Relaxed structures from a DFT study of a Si vacancy near the interface of pseudomorphic Si0.5Ge0.5 on Si(001)

They can include metastable forms and reference structures, such as a clean host or a free molecule. Learned potentials proposed many of the starting structures, and made any amorphous part.

A periodic cell (Ge60Si179), relaxed in HSE06:
239
Lattice="12.174 0 0 0 12.174 0 0 0 33.1968" pbc="T T T"
Ge 7.906 0.598 0.693
Si 11.589 1.818 0.675
Si 3.044 3.021 0.733
Si 6.67 4.268 0.672
Ge 10.342 5.473 0.667
Ge 1.833 6.67 0.716
Si 5.464 7.969 0.689
Ge 9.114 9.166 0.703
Ge 0.628 10.312 0.701
Si 4.268 11.574 0.729
Ge 0.024 0.022 2.113
Si 3.651 1.208 2.114
Ge 7.244 2.456 2.111
Ge 10.994 3.629 2.098
Si 2.413 4.815 2.111
Ge 6.072 6.113 2.053
Ge 9.785 7.32 2.13
Si 1.229 8.498 2.124
Si 4.895 9.766 2.098
Si 8.477 10.965 2.129
Si 1.863 0.617 3.516
Si 5.439 1.792 3.522
Ge 9.122 3.047 3.521
Si 0.625 4.258 3.517
Ge 4.227 5.477 3.501
Ge 7.897 6.734 3.528
Si 11.637 7.882 3.515
Ge 3.059 9.151 3.508
Si 6.681 10.367 3.514
Ge 10.316 11.56 3.51
Si 6.078 0 4.903
Ge 1.223 2.432 4.943
Ge 4.858 3.621 4.947
Si 0.024 6.066 4.879
Si 3.644 7.307 4.903
Si 7.284 8.567 4.899
Ge 10.992 9.701 4.905
Si 2.468 11.005 4.903
Ge 9.719 1.218 4.992
Ge 8.496 4.878 4.969
Si 7.846 0.62 6.33
Ge 10.4 5.485 6.344
Ge 1.837 6.658 6.31
Ge 5.471 7.907 6.291
Ge 9.123 9.089 6.326
Ge 0.647 10.418 6.33
Si 4.263 11.601 6.278
Si 11.572 1.824 6.372
Si 3.031 3.062 6.371
Si 6.683 4.22 6.356
Ge 3.654 1.22 7.746
Si 7.266 2.419 7.718
Si 11.004 3.64 7.725
Ge 1.186 8.515 7.737
Ge 4.842 9.78 7.702
Ge 8.55 10.99 7.722
Si 0.006 0.043 7.767
Si 2.458 4.857 7.756
Ge 6.08 6.053 7.754
Si 9.723 7.277 7.765
Si 1.804 0.63 9.149
Si 5.486 1.87 9.142
Ge 9.142 3.029 9.068
Si 7.924 6.686 9.122
Ge 6.696 10.372 9.146
Si 10.395 11.544 9.128
Ge 0.631 4.249 9.181
Si 4.241 5.455 9.153
Ge 11.52 7.898 9.207
Ge 3.017 9.145 9.172
Ge 9.782 1.194 10.518
Si 4.834 3.651 10.527
Ge 8.522 4.869 10.526
Si 2.356 10.994 10.506
Ge 6.107 0.068 10.573
Si 1.275 2.415 10.586
Si 0.037 6.079 10.606
Ge 3.654 7.271 10.594
Ge 7.312 8.492 10.554
Si 10.901 9.761 10.569
Ge 4.172 11.586 11.892
Si 7.981 0.644 11.951
Ge 11.618 1.804 11.994
Si 3.073 3.045 11.958
Ge 6.658 4.23 11.952
Ge 10.36 5.492 11.985
Si 1.835 6.637 12.007
Si 5.501 7.885 11.967
Si 9.098 9.197 11.963
Ge 0.57 10.369 11.959
Si 3.666 1.225 13.324
Si 7.332 2.404 13.342
Ge 4.904 9.76 13.312
Si 8.539 11.024 13.335
Ge 10.937 3.636 13.447
Si 2.445 4.82 13.383
Ge 6.056 6.082 13.425
Ge 9.685 7.373 13.382
Ge 1.243 8.504 13.375
Si 12.157 12.154 13.432
Ge 5.61 1.45 14.719
Ge 6.591 10.818 14.731
Ge 1.878 0.582 14.762
Si 9.033 3.083 14.799
Si 0.634 4.251 14.779
Si 4.261 5.315 14.809
Si 7.858 6.806 14.806
Ge 11.548 7.973 14.822
Ge 3.135 9.062 14.813
Si 10.309 11.59 14.777
Ge 9.428 1.157 16.21
Ge 1.151 2.408 16.205
Si 4.912 3.423 16.153
Si 8.459 4.934 16.165
Ge 0.012 6.069 16.196
Si 3.71 7.182 16.196
Ge 7.263 8.764 16.163
Si 11.016 9.846 16.201
Ge 2.752 11.016 16.252
Si 6.663 4.226 17.532
Si 7.429 0.449 17.635
Si 11.408 1.781 17.565
Si 3.062 2.991 17.568
Si 10.298 5.464 17.55
Si 1.871 6.688 17.575
Si 5.484 7.931 17.564
Si 9.176 9.208 17.567
Si 0.733 10.408 17.555
Si 4.756 11.715 17.651
Si 12.168 0.006 18.92
Si 7.247 2.415 18.938
Si 10.913 3.64 18.916
Si 2.459 4.846 18.914
Si 6.09 6.078 18.898
Si 9.733 7.321 18.891
Si 1.243 8.538 18.904
Si 3.706 1.21 18.962
Si 4.914 9.752 18.956
Si 8.474 10.964 18.963
Si 1.832 0.607 20.273
Si 9.106 3.015 20.28
Si 0.603 4.247 20.25
Si 4.268 5.488 20.281
Si 7.918 6.685 20.265
Si 11.571 7.917 20.25
Si 3.048 9.161 20.28
Si 10.337 11.575 20.281
Si 5.463 1.874 20.36
Si 6.714 10.293 20.358
Si 1.222 2.439 21.63
Si 8.516 4.859 21.63
Si 0.003 6.084 21.612
Si 3.656 7.319 21.631
Si 10.946 9.732 21.625
Si 2.424 10.965 21.65
Si 9.74 1.214 21.653
Si 4.863 3.695 21.692
Si 7.316 8.473 21.686
Si 6.088 12.171 21.656
Si 7.915 0.601 23.013
Si 11.572 1.828 22.998
Si 3.028 3.059 23.013
Si 6.705 4.276 23.023
Si 10.352 5.471 22.982
Si 1.823 6.7 22.983
Si 5.471 7.899 23.019
Si 9.145 9.112 23.015
Si 0.594 10.348 22.996
Si 4.256 11.571 23.007
Si 12.169 0 24.36
Si 3.647 1.226 24.361
Si 7.308 2.434 24.365
Si 10.96 3.655 24.356
Si 2.423 4.883 24.365
Si 6.086 6.088 24.386
Si 9.752 7.288 24.365
Si 1.211 8.52 24.352
Si 4.866 9.739 24.361
Si 8.525 10.946 24.365
Si 1.822 0.612 25.718
Si 5.477 1.828 25.718
Si 9.136 3.043 25.72
Si 0.603 4.271 25.724
Si 4.254 5.474 25.728
Si 7.921 6.696 25.729
Si 11.57 7.909 25.725
Si 3.038 9.129 25.713
Si 6.694 10.343 25.72
Si 10.346 11.565 25.724
Si 6.085 -0.001 27.074
Si 9.74 1.218 27.083
Si 1.216 2.441 27.077
Si 4.868 3.648 27.083
Si 8.524 4.865 27.085
Si -0.001 6.09 27.092
Si 3.646 7.305 27.077
Si 7.306 8.521 27.083
Si 10.956 9.739 27.081
Si 2.433 10.958 27.071
Si 7.908 0.609 28.436
Si 11.569 1.828 28.44
Si 3.042 3.044 28.439
Si 6.695 4.255 28.442
Si 10.346 5.477 28.446
Si 1.827 6.7 28.446
Si 5.475 7.906 28.431
Si 9.128 9.134 28.443
Si 0.612 10.353 28.434
Si 4.258 11.565 28.431
Si 0.013 0.004 29.797
Si 3.649 1.216 29.795
Si 7.298 2.427 29.804
Si 10.96 3.65 29.803
Si 2.441 4.873 29.8
Si 6.079 6.081 29.795
Si 9.729 7.304 29.8
Si 1.219 8.533 29.798
Si 4.868 9.735 29.783
Si 8.519 10.963 29.8
Si 11.56 7.92 31.144
Si 6.683 10.35 31.148
Si 10.356 11.575 31.146
Si 1.838 0.605 31.169
Si 5.464 1.827 31.164
Si 9.13 3.036 31.155
Si 0.621 4.254 31.156
Si 4.261 5.479 31.17
Si 7.897 6.696 31.157
Si 3.051 9.135 31.155
Si 9.767 1.221 32.517
Si 1.238 2.434 32.531
Si 4.845 3.646 32.536
Si 8.483 4.854 32.501
Si 0.006 6.092 32.483
Si 3.67 7.32 32.519
Si 7.277 8.525 32.509
Si 10.955 9.748 32.495
Si 2.475 10.958 32.527
Si 6.054 12.164 32.512

A periodic cell (Ge60Si179, charge -1, net moment 1 μB), relaxed in HSE06:
239
Lattice="12.174 0 0 0 12.174 0 0 0 33.1968" pbc="T T T"
Ge 7.907 0.598 0.694
Si 11.59 1.819 0.676
Si 3.044 3.021 0.734
Si 6.671 4.267 0.673
Ge 10.342 5.473 0.669
Ge 1.833 6.67 0.718
Si 5.463 7.969 0.689
Ge 9.114 9.166 0.705
Ge 0.627 10.312 0.702
Si 4.267 11.574 0.729
Ge 0.024 0.023 2.116
Si 3.652 1.207 2.116
Ge 7.246 2.455 2.113
Ge 10.995 3.629 2.102
Si 2.413 4.815 2.114
Ge 6.072 6.113 2.054
Ge 9.785 7.32 2.133
Si 1.229 8.498 2.127
Si 4.894 9.766 2.1
Si 8.477 10.965 2.131
Si 1.863 0.617 3.52
Si 5.44 1.791 3.524
Ge 9.124 3.046 3.527
Si 0.626 4.259 3.522
Ge 4.228 5.476 3.504
Ge 7.896 6.734 3.532
Si 11.637 7.882 3.521
Ge 3.057 9.152 3.513
Si 6.68 10.367 3.516
Ge 10.316 11.56 3.515
Si 6.078 0 4.907
Ge 1.222 2.431 4.949
Si 0.025 6.067 4.887
Si 3.646 7.307 4.906
Si 7.284 8.569 4.903
Ge 10.994 9.702 4.912
Si 2.467 11.007 4.91
Ge 9.721 1.216 5
Ge 4.859 3.619 4.951
Ge 8.495 4.878 4.972
Si 7.845 0.62 6.337
Ge 1.841 6.661 6.316
Ge 5.471 7.909 6.297
Ge 9.122 9.093 6.331
Ge 0.646 10.421 6.343
Si 4.263 11.601 6.284
Si 11.574 1.822 6.384
Si 3.033 3.059 6.376
Si 6.684 4.219 6.361
Ge 10.398 5.482 6.35
Si 7.264 2.417 7.727
Si 10.996 3.635 7.734
Ge 1.197 8.52 7.747
Ge 4.847 9.783 7.712
Ge 8.549 10.991 7.733
Si 0.007 0.044 7.789
Ge 3.656 1.219 7.755
Si 2.46 4.855 7.758
Ge 6.081 6.054 7.757
Si 9.723 7.28 7.766
Ge 9.137 3.019 9.087
Si 7.925 6.689 9.124
Si 10.387 11.548 9.148
Si 1.813 0.627 9.169
Si 5.486 1.869 9.153
Ge 0.628 4.247 9.178
Si 4.242 5.454 9.156
Ge 11.524 7.9 9.203
Ge 3.025 9.155 9.192
Ge 6.697 10.374 9.161
Si 4.831 3.653 10.533
Ge 8.514 4.87 10.53
Si 2.386 11.005 10.543
Ge 6.106 0.07 10.59
Ge 9.752 1.184 10.557
Si 1.269 2.421 10.588
Si 0.036 6.079 10.601
Ge 3.664 7.271 10.6
Ge 7.317 8.489 10.561
Si 10.91 9.756 10.569
Si 7.953 0.624 12.008
Ge 11.614 1.8 11.998
Si 3.062 3.053 11.96
Ge 6.659 4.218 11.961
Ge 10.363 5.484 11.98
Si 1.832 6.647 12.002
Si 5.502 7.896 11.979
Si 9.112 9.19 11.963
Ge 0.575 10.374 11.962
Ge 4.198 11.601 11.952
Si 3.689 1.277 13.352
Si 7.276 2.4 13.378
Ge 10.929 3.629 13.448
Si 2.437 4.837 13.38
Ge 6.058 6.08 13.419
Ge 9.69 7.357 13.38
Ge 1.252 8.512 13.378
Ge 4.971 9.766 13.352
Si 8.515 10.97 13.36
Si 12.157 12.153 13.439
Ge 1.88 0.608 14.751
Ge 5.56 1.539 14.837
Si 9.025 3.046 14.792
Si 0.628 4.256 14.775
Si 4.235 5.391 14.81
Si 7.885 6.73 14.808
Ge 11.554 7.969 14.817
Ge 3.147 9.099 14.804
Si 10.305 11.563 14.766
Ge 6.645 10.748 14.866
Si 4.87 3.529 16.133
Ge 7.306 8.658 16.138
Ge 9.417 1.125 16.195
Ge 1.144 2.418 16.203
Si 8.471 4.883 16.164
Ge 0.011 6.07 16.196
Si 3.699 7.234 16.195
Si 11.02 9.835 16.2
Ge 2.761 11.047 16.237
Si 6.648 4.235 17.527
Si 10.3 5.453 17.547
Si 0.743 10.413 17.541
Si 7.389 0.421 17.589
Si 11.396 1.774 17.551
Si 3.054 3.021 17.561
Si 1.87 6.699 17.572
Si 5.503 7.925 17.557
Si 9.181 9.176 17.56
Si 4.784 11.742 17.615
Si 12.166 0.006 18.907
Si 3.71 1.222 18.937
Si 7.232 2.399 18.905
Si 10.91 3.631 18.91
Si 2.448 4.856 18.916
Si 6.089 6.079 18.9
Si 9.744 7.311 18.894
Si 1.244 8.546 18.899
Si 4.927 9.765 18.925
Si 8.464 10.953 18.931
Si 0.596 4.248 20.249
Si 11.577 7.915 20.25
Si 1.836 0.612 20.252
Si 5.46 1.875 20.347
Si 9.089 3.009 20.257
Si 4.267 5.486 20.28
Si 7.918 6.687 20.262
Si 3.063 9.166 20.259
Si 6.715 10.293 20.344
Si 10.327 11.57 20.256
Si 9.733 1.211 21.633
Si 1.223 2.437 21.62
Si 8.512 4.854 21.619
Si 0.003 6.083 21.613
Si 3.659 7.324 21.621
Si 10.943 9.734 21.613
Si 2.429 10.968 21.631
Si 6.087 12.171 21.642
Si 4.862 3.691 21.686
Si 7.317 8.477 21.679
Si 7.913 0.601 23.001
Si 11.568 1.826 22.982
Si 3.028 3.056 23.007
Si 6.704 4.275 23.017
Si 10.347 5.47 22.974
Si 1.827 6.701 22.977
Si 5.472 7.9 23.012
Si 9.144 9.115 23.008
Si 0.596 10.349 22.979
Si 4.256 11.571 22.996
Si 12.169 0 24.347
Si 10.959 3.652 24.346
Si 1.211 8.523 24.341
Si 3.647 1.223 24.355
Si 7.309 2.433 24.358
Si 2.425 4.882 24.358
Si 6.086 6.088 24.38
Si 9.749 7.288 24.358
Si 4.866 9.74 24.353
Si 8.524 10.948 24.358
Si 1.821 0.611 25.709
Si 5.477 1.827 25.712
Si 9.136 3.042 25.714
Si 0.602 4.27 25.716
Si 4.255 5.473 25.723
Si 7.92 6.696 25.724
Si 11.569 7.909 25.716
Si 3.037 9.13 25.706
Si 6.693 10.344 25.714
Si 10.347 11.565 25.716
Si 9.741 1.217 27.078
Si 1.216 2.44 27.07
Si 4.869 3.647 27.079
Si 8.524 4.864 27.079
Si -0.001 6.09 27.085
Si 3.645 7.305 27.071
Si 7.305 8.522 27.078
Si 10.956 9.738 27.075
Si 2.432 10.958 27.066
Si 6.085 12.173 27.07
Si 7.908 0.609 28.432
Si 11.57 1.828 28.435
Si 3.042 3.043 28.435
Si 6.696 4.254 28.438
Si 10.346 5.478 28.442
Si 1.827 6.7 28.441
Si 5.474 7.907 28.427
Si 9.127 9.134 28.439
Si 0.611 10.352 28.429
Si 4.258 11.565 28.427
Si 0.013 0.004 29.794
Si 3.649 1.215 29.792
Si 7.299 2.427 29.802
Si 10.961 3.65 29.8
Si 2.441 4.873 29.797
Si 6.079 6.081 29.792
Si 9.729 7.304 29.797
Si 1.218 8.532 29.794
Si 4.867 9.734 29.78
Si 8.519 10.963 29.798
Si 11.56 7.92 31.143
Si 6.683 10.349 31.146
Si 10.356 11.575 31.145
Si 1.837 0.605 31.167
Si 5.464 1.827 31.162
Si 9.131 3.036 31.154
Si 0.621 4.254 31.154
Si 4.261 5.479 31.168
Si 7.897 6.696 31.155
Si 3.05 9.134 31.153
Si 9.768 1.221 32.516
Si 1.238 2.434 32.53
Si 4.845 3.646 32.536
Si 8.484 4.854 32.5
Si 0.006 6.091 32.483
Si 3.669 7.319 32.518
Si 7.276 8.525 32.509
Si 10.955 9.748 32.494
Si 2.475 10.957 32.527
Si 6.055 12.164 32.511

A periodic cell (Ge60Si179, charge -2), relaxed in HSE06:
239
Lattice="12.174 0 0 0 12.174 0 0 0 33.1968" pbc="T T T"
Ge 7.908 0.601 0.695
Si 11.591 1.822 0.679
Si 3.044 3.024 0.735
Si 6.672 4.27 0.674
Ge 10.343 5.475 0.671
Ge 1.833 6.673 0.72
Si 5.463 7.972 0.69
Ge 9.115 9.168 0.706
Ge 0.627 10.316 0.705
Si 4.267 11.576 0.729
Ge 0.029 0.029 2.122
Si 3.655 1.212 2.119
Ge 7.251 2.46 2.117
Ge 10.999 3.633 2.108
Si 2.416 4.819 2.119
Ge 6.075 6.117 2.057
Ge 9.789 7.324 2.138
Si 1.231 8.502 2.131
Si 4.896 9.771 2.102
Si 8.482 10.969 2.135
Si 1.869 0.626 3.528
Si 5.445 1.797 3.528
Ge 9.13 3.05 3.536
Si 0.63 4.266 3.532
Ge 4.232 5.482 3.51
Ge 7.899 6.74 3.537
Si 11.642 7.888 3.529
Ge 3.06 9.16 3.518
Si 6.684 10.373 3.519
Ge 10.321 11.565 3.522
Si 6.086 0.007 4.913
Si 0.031 6.075 4.899
Si 3.654 7.316 4.912
Si 7.29 8.578 4.907
Ge 11.003 9.71 4.923
Si 2.473 11.017 4.919
Ge 9.731 1.222 5.012
Ge 1.232 2.441 4.963
Ge 4.867 3.626 4.959
Ge 8.5 4.885 4.98
Si 7.852 0.628 6.346
Ge 1.851 6.674 6.327
Ge 5.479 7.92 6.305
Ge 9.127 9.104 6.338
Si 4.272 11.61 6.293
Si 11.585 1.828 6.399
Si 3.045 3.074 6.392
Si 6.691 4.228 6.372
Ge 10.401 5.491 6.362
Ge 0.655 10.433 6.357
Si 7.272 2.426 7.739
Si 10.999 3.642 7.746
Ge 4.862 9.795 7.723
Ge 8.558 11.002 7.746
Si 0.021 0.053 7.814
Ge 3.668 1.229 7.767
Si 2.477 4.875 7.776
Ge 6.09 6.067 7.767
Si 9.728 7.293 7.775
Ge 1.218 8.535 7.764
Ge 9.142 3.024 9.106
Si 7.931 6.704 9.138
Si 1.835 0.635 9.193
Si 5.495 1.881 9.17
Ge 0.639 4.258 9.181
Si 4.258 5.482 9.182
Ge 11.536 7.915 9.204
Ge 3.048 9.174 9.214
Ge 6.708 10.39 9.18
Si 10.392 11.563 9.168
Si 4.84 3.669 10.544
Ge 8.516 4.883 10.54
Ge 6.119 0.083 10.614
Ge 9.742 1.189 10.591
Si 1.278 2.436 10.596
Si 0.049 6.094 10.597
Ge 3.7 7.308 10.641
Ge 7.328 8.506 10.582
Si 10.93 9.766 10.578
Si 2.432 11.023 10.582
Ge 11.624 1.808 12.002
Si 3.066 3.072 11.97
Ge 6.667 4.219 11.976
Ge 10.379 5.491 11.974
Si 1.841 6.668 12.001
Si 5.53 7.966 12.048
Si 9.136 9.195 11.973
Ge 0.6 10.386 11.965
Ge 4.235 11.642 12.018
Si 7.944 0.632 12.06
Si 3.732 1.343 13.394
Si 7.231 2.408 13.425
Ge 10.931 3.637 13.447
Si 2.437 4.862 13.378
Ge 6.064 6.092 13.422
Ge 9.707 7.352 13.384
Ge 1.273 8.528 13.384
Si 8.543 10.958 13.385
Si 0.016 12.164 13.438
Ge 5.044 9.851 13.474
Ge 1.901 0.639 14.746
Si 9.037 3.017 14.783
Si 0.63 4.265 14.77
Si 4.217 5.452 14.811
Si 7.915 6.664 14.809
Ge 11.571 7.969 14.819
Ge 3.155 9.14 14.824
Si 10.349 11.562 14.757
Ge 5.548 1.567 14.963
Ge 6.812 10.724 15.054
Si 4.842 3.599 16.1
Ge 7.351 8.556 16.142
Ge 9.432 1.1 16.18
Ge 1.145 2.432 16.202
Si 8.483 4.833 16.164
Ge 0.013 6.068 16.198
Si 3.69 7.271 16.201
Si 11.018 9.825 16.202
Ge 2.727 11.07 16.246
Si 7.289 0.275 17.359
Si 11.397 1.768 17.531
Si 3.054 3.042 17.549
Si 6.633 4.218 17.512
Si 10.302 5.432 17.544
Si 0.726 10.411 17.543
Si 1.865 6.703 17.574
Si 5.51 7.913 17.558
Si 9.194 9.127 17.567
Si 4.725 11.748 17.608
Si 7.197 2.291 18.783
Si 12.143 0.002 18.9
Si 3.669 1.224 18.929
Si 10.897 3.608 18.903
Si 2.433 4.855 18.916
Si 6.083 6.06 18.894
Si 9.754 7.28 18.902
Si 1.232 8.543 18.901
Si 4.904 9.763 18.909
Si 8.425 10.941 18.858
Si 1.808 0.61 20.247
Si 9.035 2.964 20.188
Si 0.579 4.238 20.245
Si 10.282 11.557 20.213
Si 5.457 1.853 20.302
Si 4.26 5.471 20.275
Si 7.909 6.673 20.255
Si 11.574 7.9 20.255
Si 3.057 9.148 20.254
Si 6.705 10.285 20.312
Si 9.708 1.199 21.599
Si 1.205 2.429 21.618
Si 8.494 4.816 21.581
Si 12.169 6.069 21.615
Si 3.648 7.308 21.617
Si 10.921 9.734 21.589
Si 2.418 10.96 21.616
Si 6.076 12.159 21.617
Si 4.861 3.664 21.661
Si 7.306 8.473 21.659
Si 7.898 0.591 22.982
Si 11.541 1.816 22.963
Si 3.024 3.042 22.991
Si 6.694 4.26 22.999
Si 10.325 5.447 22.952
Si 1.821 6.686 22.976
Si 5.466 7.892 23
Si 9.131 9.107 22.992
Si 0.579 10.343 22.959
Si 4.248 11.561 22.979
Si 3.64 1.212 24.343
Si 7.299 2.422 24.345
Si 10.944 3.641 24.334
Si 9.735 7.274 24.337
Si 1.198 8.517 24.327
Si 4.857 9.733 24.341
Si 8.512 10.942 24.344
Si 12.154 12.167 24.33
Si 2.423 4.866 24.35
Si 6.08 6.077 24.364
Si 1.809 0.604 25.695
Si 5.469 1.819 25.703
Si 9.124 3.034 25.706
Si 0.593 4.258 25.702
Si 4.25 5.465 25.714
Si 7.911 6.688 25.713
Si 11.556 7.898 25.7
Si 3.026 9.124 25.693
Si 6.684 10.338 25.704
Si 10.336 11.557 25.704
Si 9.734 1.21 27.07
Si 1.209 2.433 27.061
Si 4.864 3.641 27.072
Si 8.517 4.859 27.072
Si 12.167 6.082 27.072
Si 3.639 7.3 27.06
Si 7.298 8.516 27.069
Si 10.947 9.729 27.063
Si 2.424 10.953 27.055
Si 6.078 12.167 27.063
Si 7.902 0.604 28.427
Si 11.563 1.823 28.429
Si 3.036 3.039 28.428
Si 6.691 4.25 28.434
Si 10.341 5.473 28.434
Si 1.82 6.695 28.431
Si 5.467 7.903 28.42
Si 9.121 9.13 28.432
Si 0.603 10.346 28.42
Si 4.25 11.561 28.42
Si 0.008 -0.001 29.789
Si 3.645 1.213 29.787
Si 7.296 2.424 29.799
Si 10.958 3.648 29.794
Si 2.437 4.87 29.791
Si 6.075 6.08 29.788
Si 9.726 7.301 29.792
Si 1.214 8.529 29.788
Si 4.863 9.732 29.775
Si 8.515 10.96 29.794
Si 11.558 7.919 31.14
Si 3.046 9.133 31.149
Si 6.679 10.348 31.143
Si 10.353 11.574 31.142
Si 1.834 0.603 31.164
Si 5.461 1.826 31.16
Si 9.129 3.036 31.152
Si 0.618 4.253 31.151
Si 4.258 5.478 31.165
Si 7.894 6.696 31.152
Si 9.769 1.222 32.516
Si 1.238 2.434 32.529
Si 4.845 3.647 32.535
Si 8.484 4.855 32.5
Si 0.006 6.092 32.482
Si 3.668 7.32 32.517
Si 7.276 8.526 32.508
Si 10.955 9.749 32.494
Si 2.474 10.958 32.526
Si 6.055 12.165 32.511
